Relaxed surfaces of Si5As2 (Cmcm)

Miller indices refer to the conventional cell with roughly a = 15.2 Å, b = 10.7 Å, c = 3.8 Å. A slab's termination, or an adsorbate's site, needn't be the most stable one. Unless it was free, the lattice is the bulk crystal's, which may come from another functional.

A (010) slab (8 As and 20 Si atoms), relaxed in r2SCAN:
28
Lattice="3.7584 0 0 0 15.58 0 0 0 26.1781" pbc="T T F"
As 0.94 1.259 7.048
As 0.94 14.322 7.048
Si 2.819 1.634 8.491
Si 2.819 13.946 8.491
Si 2.819 3.552 9.741
Si 2.819 12.028 9.741
Si 2.819 0 10.172
Si 0.94 3.683 11.086
Si 0.94 11.897 11.086
Si 0.94 0 11.52
As 0.94 5.917 11.942
As 0.94 9.663 11.942
Si 0.94 2 12.752
Si 0.94 13.58 12.752
Si 2.819 5.79 13.426
Si 2.819 9.79 13.426
As 2.819 1.873 14.236
As 2.819 13.707 14.236
Si 2.819 7.79 14.659
Si 2.819 4.107 15.092
Si 2.819 11.473 15.092
Si 0.94 7.79 16.006
Si 0.94 4.238 16.437
Si 0.94 11.342 16.437
Si 0.94 6.156 17.687
Si 0.94 9.424 17.687
As 2.819 6.531 19.13
As 2.819 9.049 19.13

A (110) slab (8 As and 20 Si atoms), relaxed in r2SCAN with the first 15 atoms held:
28
Lattice="3.7584 0 0 0 9.3875 0 0 0 31.2062" pbc="T T F"
Si 0.94 6.421 11.27
Si 2.819 3.379 12.238
Si 2.819 1.01 12.264
Si 0.94 0.226 13.43
Si 0.94 7.245 13.456
Si 2.819 4.203 14.424
As 2.819 6.567 14.788
Si 0.94 1.095 15.634
Si 0.94 3.431 15.572
As 2.819 0.117 16.764
As 0.94 4.66 17.624
Si 2.819 1.346 18.816
Si 2.819 3.682 18.754
As 0.94 7.598 19.6
Si 0.94 0.574 19.964
Si 0.94 8.084 7.535
As 2.819 6.632 7.836
As 0.94 0.797 8.753
Si 2.819 0.147 10.096
Si 2.819 7.217 10.15
As 0.94 4.052 10.901
Si 2.819 4.49 20.921
Si 2.819 6.841 20.86
Si 0.94 3.912 22.19
Si 0.94 1.333 22.266
Si 2.819 7.343 23.132
As 2.819 0.432 23.544
Si 0.94 6.028 23.663

A (100) slab (16 As and 40 Si atoms), relaxed in r2SCAN:
56
Lattice="7.5167 0 0 0 10.4769 0 0 0 29.46" pbc="T T F"
Si 0.747 5.169 7.761
Si 3.011 5.308 7.761
As 6.238 1.933 8.633
As 5.037 8.544 8.633
As 2.571 1.788 8.679
As 1.187 8.688 8.679
Si 4.239 3.453 8.923
Si 7.036 7.024 8.923
Si 0.663 3.237 9.028
Si 3.095 7.24 9.028
Si 2.837 0.652 10.781
Si 6.519 0.753 10.757
Si 4.756 9.724 10.757
Si 0.921 9.825 10.781
Si 4.655 4.597 10.905
Si 6.62 5.88 10.905
Si 0.952 4.503 10.969
Si 2.806 5.974 10.969
Si 2.872 1.975 12.753
Si 6.606 2.004 12.763
Si 0.886 8.502 12.753
Si 4.669 8.473 12.763
As 4.729 3.475 12.991
As 6.546 7.002 12.991
As 1 3.426 13.067
As 2.759 7.051 13.067
Si 2.823 0.686 14.729
Si 6.582 0.686 14.731
Si 0.935 9.791 14.729
Si 4.693 9.791 14.731
As 4.758 3.426 16.393
As 6.517 7.051 16.393
As 0.971 3.475 16.469
As 2.787 7.002 16.469
Si 2.847 2.004 16.697
Si 6.631 1.975 16.707
Si 0.911 8.473 16.697
Si 4.644 8.502 16.707
Si 4.711 4.503 18.491
Si 6.564 5.974 18.491
Si 0.897 4.597 18.555
Si 2.862 5.88 18.555
Si 6.596 0.652 18.679
Si 2.761 0.753 18.703
Si 0.997 9.724 18.703
Si 4.68 9.825 18.679
Si 4.422 3.237 20.432
Si 6.854 7.24 20.432
Si 0.481 3.453 20.537
Si 3.277 7.024 20.537
As 6.329 1.788 20.781
As 2.48 1.933 20.828
As 1.278 8.544 20.828
As 4.946 8.688 20.781
Si 4.506 5.169 21.699
Si 6.769 5.308 21.699

A (130) slab (12 As and 30 Si atoms), relaxed in r2SCAN with the first 22 atoms held:
42
Lattice="3.7584 0 0 0 23.9499 0 0 0 28.3586" pbc="T T F"
Si 0.94 13.903 11.457
Si 2.819 3.853 11.756
Si 0.94 11.705 12.341
Si 0.94 17.667 12.29
Si 2.819 7.661 12.609
Si 2.819 1.7 12.661
Si 0.94 15.513 13.195
Si 2.819 5.464 13.494
As 2.819 11.557 13.829
As 0.94 19.557 13.755
Si 0.94 1.397 14.011
Si 2.819 9.223 14.348
As 0.94 23.012 14.53
As 2.819 15.012 14.603
Si 0.94 5.156 14.865
Si 2.819 19.056 15.164
Si 0.94 2.958 15.749
Si 0.94 8.92 15.697
Si 2.819 22.864 16.017
Si 2.819 16.902 16.069
Si 0.94 6.766 16.603
Si 2.819 20.666 16.901
As 0.94 13.684 7.026
As 0.94 16.163 7.643
Si 2.819 12.887 8.311
Si 2.819 10.732 9.196
Si 2.819 16.272 9.152
Si 2.819 14.213 10.204
As 0.94 4.52 10.461
Si 0.94 10.236 10.463
Si 2.819 17.797 10.915
As 0.94 7.835 11.111
As 2.819 2.785 17.248
Si 0.94 16.773 17.443
Si 2.819 0.384 17.895
As 2.819 6.099 17.898
Si 0.94 20.357 18.154
Si 0.94 18.298 19.207
Si 0.94 23.838 19.162
Si 0.94 21.683 20.048
As 2.819 18.407 20.716
As 2.819 20.886 21.332
